Relaxed point defects in ScHf3N (Pmn21)

Each is one defect in a periodic cell, named by the atoms that it adds and removes. Nearby atoms may have rearranged, and its site needn't be the most stable one. Unless it was free, the lattice is the bulk crystal's, which may come from another functional.

Y in place of one Sc atom (Hf36N12Sc11Y), relaxed in r2SCAN:
60
Lattice="6.445 5.637 -5.1388 -6.445 5.637 -5.1388 0 0 15.4163" pbc="T T T"
Hf 0 10.286 -7.677
N 0 8.497 -6.404
Hf -3.194 6.61 -5.136
Sc 0 6.624 -5.146
Hf 3.194 6.61 -5.136
Hf -1.613 9.3 -5.092
Hf 1.613 9.3 -5.092
N -3.214 8.415 -3.838
N 3.214 8.415 -3.838
Sc -3.242 4.667 -2.59
Hf 0 4.702 -2.591
Sc 3.242 4.667 -2.59
Hf 0 10.324 -2.566
Hf -1.598 7.627 -2.524
Hf 1.598 7.627 -2.524
N 0 2.932 -1.298
N 0 8.519 -1.268
Y 0 0.923 0.024
Hf -1.634 3.68 0.04
Hf 1.634 3.68 0.04
Hf -3.224 6.597 -0.006
Sc 0 6.624 -0.007
Hf 3.224 6.597 -0.006
Hf -1.623 9.29 0.047
Hf 1.623 9.29 0.047
N -3.226 8.396 1.3
N 3.226 8.396 1.3
Hf 0 10.285 2.547
Hf -1.626 2.002 2.637
Hf 1.626 2.002 2.637
Sc -3.228 4.665 2.565
Hf 0 4.673 2.558
Sc 3.228 4.665 2.565
Hf -1.606 7.601 2.61
Hf 1.606 7.601 2.61
N 0 2.879 3.873
N 0 8.479 3.862
Sc 0 0.983 5.128
Hf -3.231 6.586 5.137
Sc 0 6.593 5.132
Hf 3.231 6.586 5.137
Hf -1.618 3.659 5.191
Hf 1.618 3.659 5.191
Hf -1.618 9.243 5.177
Hf 1.618 9.243 5.177
N -3.222 8.397 6.439
N 3.222 8.397 6.439
Sc -3.233 4.654 7.707
Hf 0 4.676 7.713
Sc 3.233 4.654 7.707
Hf -1.603 1.981 7.757
Hf 1.603 1.981 7.757
Hf -1.604 7.61 7.756
Hf 1.604 7.61 7.756
N 0 2.873 9.011
Sc 0 0.981 10.276
Hf -1.619 3.651 10.322
Hf 1.619 3.651 10.322
Hf -1.61 2.007 12.886
Hf 1.61 2.007 12.886

Y in place of one Hf atom (Hf35N12Sc12Y), relaxed in r2SCAN:
60
Lattice="6.445 5.637 -5.1388 -6.445 5.637 -5.1388 0 0 15.4163" pbc="T T T"
Hf 0.004 10.309 -7.709
N 0.004 8.502 -6.409
Hf -3.209 6.586 -5.141
Sc 0.005 6.608 -5.148
Hf 3.217 6.587 -5.14
Hf -1.605 9.283 -5.089
Hf 1.613 9.283 -5.088
N -3.22 8.391 -3.837
N 3.229 8.392 -3.836
Sc -3.218 4.659 -2.571
Sc 3.226 4.659 -2.571
Hf 0.004 10.31 -2.57
Hf 0.005 4.679 -2.549
Hf -1.599 7.619 -2.524
Hf 1.608 7.62 -2.523
N 0.004 2.855 -1.277
N 0.004 8.523 -1.271
Sc 0.004 0.988 0.007
Hf -1.646 3.622 0.003
Hf 1.655 3.621 0.002
Hf -3.19 6.585 0.015
Sc 0.004 6.646 -0.041
Hf 3.198 6.585 0.016
Hf -1.614 9.3 0.046
Hf 1.623 9.3 0.046
N -3.22 8.407 1.299
N 3.228 8.408 1.299
Hf -1.6 1.954 2.626
Hf 1.609 1.954 2.626
Sc -3.257 4.656 2.56
Sc 3.266 4.655 2.559
Y 0.005 4.761 2.569
Hf -1.61 7.691 2.63
Hf 1.617 7.691 2.63
Hf 0.003 10.344 2.56
N 0.004 2.8 3.913
N 0.004 8.549 3.88
Hf -3.205 6.602 5.136
Hf 3.213 6.602 5.136
Sc 0.004 0.94 5.16
Hf -1.616 3.624 5.189
Hf 1.624 3.624 5.189
Sc 0.004 6.664 5.175
Hf -1.619 9.316 5.193
Hf 1.627 9.316 5.193
N -3.223 8.407 6.437
N 3.231 8.408 6.437
Sc -3.206 4.672 7.697
Hf 0.004 4.677 7.694
Sc 3.214 4.672 7.697
Hf -1.599 1.988 7.755
Hf 1.607 1.987 7.756
Hf -1.607 7.625 7.757
Hf 1.615 7.626 7.757
N 0.004 2.878 9.006
Sc 0.004 0.983 10.261
Hf -1.615 3.658 10.321
Hf 1.623 3.657 10.32
Hf -1.598 1.978 12.885
Hf 1.606 1.977 12.885

Y in place of one N atom (Hf36N11Sc12Y), relaxed in r2SCAN:
60
Lattice="6.445 5.637 -5.1388 -6.445 5.637 -5.1388 0 0 15.4163" pbc="T T T"
Hf 0 10.272 -7.68
N 0 8.366 -6.471
Sc 0 6.537 -5.166
Hf -3.263 6.584 -5.149
Hf 3.263 6.584 -5.149
Hf -1.595 9.155 -5.142
Hf 1.595 9.155 -5.142
N -3.209 8.406 -3.854
N 3.209 8.406 -3.854
Sc -3.237 4.65 -2.571
Hf 0 4.682 -2.604
Sc 3.237 4.65 -2.571
Hf -1.604 7.583 -2.524
Hf 1.604 7.583 -2.524
Hf 0 10.27 -2.505
N 0 2.89 -1.278
N 0 8.455 -1.29
Sc 0 0.994 -0.021
Hf -1.615 3.67 0.022
Hf 1.615 3.67 0.022
Hf -3.27 6.646 -0.033
Sc 0 6.579 -0.03
Hf 3.27 6.646 -0.033
Hf -1.523 9.316 0.058
Hf 1.523 9.316 0.058
N -3.127 8.447 1.31
N 3.127 8.447 1.31
Sc -3.304 4.689 2.458
Hf 0 4.701 2.476
Sc 3.304 4.689 2.458
Hf -1.677 1.969 2.564
Hf 1.677 1.969 2.564
Hf -1.594 7.594 2.616
Hf 1.594 7.594 2.616
Hf 0 10.322 2.623
N 0 8.484 3.886
Y 0 2.721 4.948
Sc 0 6.575 5.056
Hf -3.365 6.66 5.088
Hf 3.365 6.66 5.088
Hf -2.077 4.078 5.188
Hf 2.077 4.078 5.188
Hf -1.61 9.282 5.197
Hf 1.61 9.282 5.197
Sc 0 0.318 5.287
N -3.227 8.415 6.426
N 3.227 8.415 6.426
Hf 0 4.669 7.595
Hf -1.62 2.071 7.663
Hf 1.62 2.071 7.663
Hf -1.608 7.536 7.703
Hf 1.608 7.536 7.703
Sc -3.325 4.707 7.76
Sc 3.325 4.707 7.76
N 0 2.929 8.957
Sc 0 1.035 10.225
Hf -1.612 3.699 10.3
Hf 1.612 3.699 10.3
Hf -1.602 2.009 12.884
Hf 1.602 2.009 12.884
